Relaxed structures: Fm-3m SrSe(100) on Pnna GeAsSe(001)

5 cells of SrSe(100) on 2 of GeAsSe(001), with [031] along [100]; the film is strained by +3.1% and +3.0% in the plane and −0.8% along its normal. The learned potential PET-MAD placed the film on the substrate, for up to three pairs of terminations. DFT then relaxed up to 6 Å on each side of the interface, with the rest of the substrate held and the rest of the film rigid, and the same atoms of each slab alone.

The interface (32 As, 32 Ge, 62 Se and 30 Sr atoms), relaxed in r2SCAN+rVV10:
156
Lattice="10.1823 0 0 0 10.1889 0 0 0 53.76" pbc="T T F"
Se 4.739 1.583 6.994
Se 9.83 1.583 6.994
Se 2.9 8.609 6.992
Se 7.992 8.609 6.992
As 2.148 4.232 7.27
As 7.239 4.232 7.27
As 0.402 5.965 7.268
As 5.493 5.965 7.268
Ge 3.823 0 8.476
Ge 8.914 0 8.476
Ge 1.03 2.556 8.668
Ge 6.122 2.556 8.668
Ge 1.521 7.64 8.67
Ge 6.612 7.64 8.67
Ge 3.821 5.096 8.873
Ge 8.912 5.096 8.873
As 2.145 0.879 10.069
As 7.237 0.879 10.069
As 0.406 9.315 10.074
As 5.497 9.315 10.074
Se 4.718 3.491 10.348
Se 9.809 3.491 10.348
Se 2.925 6.698 10.348
Se 8.016 6.698 10.348
Se 2.181 3.502 12.971
Se 7.272 3.502 12.971
Se 0.365 6.687 12.971
Se 5.456 6.687 12.971
As 4.691 0.873 13.206
As 9.783 0.873 13.206
As 2.945 9.316 13.206
As 8.037 9.316 13.206
Ge 1.273 5.094 14.457
Ge 6.364 5.094 14.457
Ge 3.595 2.547 14.632
Ge 8.687 2.547 14.632
Ge 4.041 7.642 14.632
Ge 9.133 7.642 14.632
Ge 1.273 0 14.808
Ge 6.364 0 14.808
As 4.691 4.222 16.059
As 9.783 4.222 16.059
As 2.945 5.967 16.059
As 8.037 5.967 16.059
Se 2.181 1.592 16.294
Se 7.272 1.592 16.294
Se 0.365 8.597 16.294
Se 5.456 8.597 16.294
Se 4.726 1.592 18.893
Se 9.818 1.592 18.893
Se 2.91 8.597 18.893
Se 8.002 8.597 18.893
As 2.146 4.222 19.128
As 7.237 4.222 19.128
As 0.4 5.967 19.128
As 5.491 5.967 19.128
Ge 3.818 0 20.378
Ge 8.909 0 20.378
Ge 1.05 2.547 20.554
Ge 6.141 2.547 20.554
Ge 1.496 7.642 20.554
Ge 6.587 7.642 20.554
Ge 3.818 5.094 20.73
Ge 8.909 5.094 20.73
As 2.146 0.873 21.98
As 7.237 0.873 21.98
As 0.4 9.316 21.98
As 5.491 9.316 21.98
Se 4.726 3.502 22.215
Se 9.818 3.502 22.215
Se 2.91 6.687 22.215
Se 8.002 6.687 22.215
Se 7.212 3.532 24.726
Se 0.43 6.658 24.75
As 9.818 0.835 25.026
Se 2.234 3.456 24.968
Se 5.402 6.734 24.959
As 8.009 9.339 25.015
As 4.65 0.896 25.201
As 2.967 9.284 25.216
Ge 8.704 2.595 26.328
Ge 6.335 5.044 26.31
Ge 1.304 5.138 26.328
Ge 9.113 7.592 26.348
Ge 6.411 0.024 26.7
Ge 3.554 2.502 26.699
Ge 4.088 7.681 26.697
Ge 1.221 10.16 26.732
As 9.775 4.217 27.842
As 8.039 5.952 27.842
As 4.712 4.229 28.009
As 2.946 5.947 28.011
Se 7.41 1.661 28.091
Se 0.218 8.52 28.121
Se 2.136 1.467 28.346
Se 5.53 8.709 28.326
Sr 3.904 0.007 31.243
Se 6.932 0.985 31.334
Sr 10.015 2.062 31.287
Se 2.892 3.113 31.258
Sr 5.935 4.057 31.317
Se 8.999 5.109 31.286
Sr 1.873 6.152 31.324
Se 4.917 7.087 31.262
Sr 7.982 8.152 31.285
Se 0.884 9.224 31.331
Se 3.907 0.009 34.348
Sr 6.955 1.017 34.376
Se 10.016 2.055 34.355
Sr 2.89 3.063 34.352
Se 5.942 4.082 34.369
Sr 8.998 5.105 34.365
Se 1.872 6.125 34.373
Sr 4.925 7.144 34.353
Se 7.981 8.153 34.354
Sr 0.859 9.191 34.375
Sr 3.907 0.009 37.46
Se 6.962 1.028 37.46
Sr 10.017 2.047 37.46
Se 2.889 3.066 37.46
Sr 5.944 4.085 37.46
Se 8.998 5.104 37.46
Sr 1.871 6.123 37.46
Se 4.925 7.142 37.46
Sr 7.98 8.16 37.46
Se 0.852 9.179 37.46
Se 3.907 0.009 40.561
Sr 6.962 1.028 40.561
Se 10.017 2.047 40.561
Sr 2.889 3.066 40.561
Se 5.944 4.085 40.561
Sr 8.998 5.104 40.561
Se 1.871 6.123 40.561
Sr 4.925 7.142 40.561
Se 7.98 8.16 40.561
Sr 0.852 9.179 40.561
Se 6.962 1.029 43.648
Se 2.889 3.067 43.648
Se 8.998 5.104 43.648
Se 4.925 7.142 43.648
Se 0.852 9.18 43.648
Sr 3.916 0.006 43.672
Sr 10.026 2.044 43.672
Sr 5.953 4.082 43.672
Sr 1.88 6.119 43.672
Sr 7.989 8.157 43.672
Sr 6.965 1.03 46.677
Sr 2.892 3.067 46.677
Sr 9.001 5.105 46.677
Sr 4.928 7.143 46.677
Sr 0.855 9.181 46.677
Se 3.908 0.011 46.761
Se 10.018 2.049 46.761
Se 5.945 4.087 46.761
Se 1.872 6.124 46.761
Se 7.981 8.162 46.761

The strained slab of Fm-3m SrSe(100) alone (30 Se and 30 Sr atoms), relaxed in r2SCAN+rVV10:
60
Lattice="10.1823 0 0 0 10.1889 0 0 0 28.8" pbc="T T F"
Sr 3.909 0.007 6.734
Se 6.963 1.025 6.651
Sr 10.021 2.047 6.733
Se 2.89 3.065 6.651
Sr 5.948 4.082 6.732
Se 9 5.102 6.651
Sr 1.874 6.122 6.734
Se 4.927 7.141 6.652
Sr 7.982 8.162 6.734
Se 0.855 9.179 6.652
Sr 6.967 1.027 9.734
Sr 2.894 3.065 9.734
Sr 9.004 5.103 9.734
Sr 4.931 7.141 9.734
Sr 0.857 9.178 9.734
Se 3.909 0.009 9.762
Se 10.019 2.048 9.762
Se 5.947 4.085 9.76
Se 1.874 6.123 9.762
Se 7.984 8.161 9.762
Sr 3.912 0.007 12.849
Se 6.967 1.026 12.849
Sr 10.022 2.045 12.849
Se 2.894 3.064 12.849
Sr 5.949 4.083 12.849
Se 9.004 5.102 12.849
Sr 1.876 6.12 12.849
Se 4.931 7.139 12.849
Sr 7.985 8.158 12.849
Se 0.858 9.177 12.849
Se 3.912 0.007 15.949
Sr 6.967 1.026 15.949
Se 10.022 2.045 15.949
Sr 2.894 3.064 15.949
Se 5.949 4.083 15.949
Sr 9.004 5.102 15.949
Se 1.876 6.12 15.949
Sr 4.931 7.139 15.949
Se 7.985 8.158 15.949
Sr 0.858 9.177 15.949
Se 6.967 1.027 19.036
Se 2.894 3.065 19.036
Se 9.003 5.102 19.036
Se 4.931 7.14 19.036
Se 0.858 9.178 19.036
Sr 3.922 0.004 19.061
Sr 10.031 2.042 19.061
Sr 5.958 4.079 19.061
Sr 1.885 6.117 19.061
Sr 7.995 8.155 19.061
Se 3.914 0.009 22.149
Sr 6.97 1.027 22.065
Se 10.023 2.046 22.149
Sr 2.897 3.065 22.065
Se 5.95 4.084 22.149
Sr 9.006 5.103 22.065
Se 1.877 6.122 22.149
Sr 4.934 7.141 22.065
Se 7.987 8.16 22.149
Sr 0.861 9.178 22.065
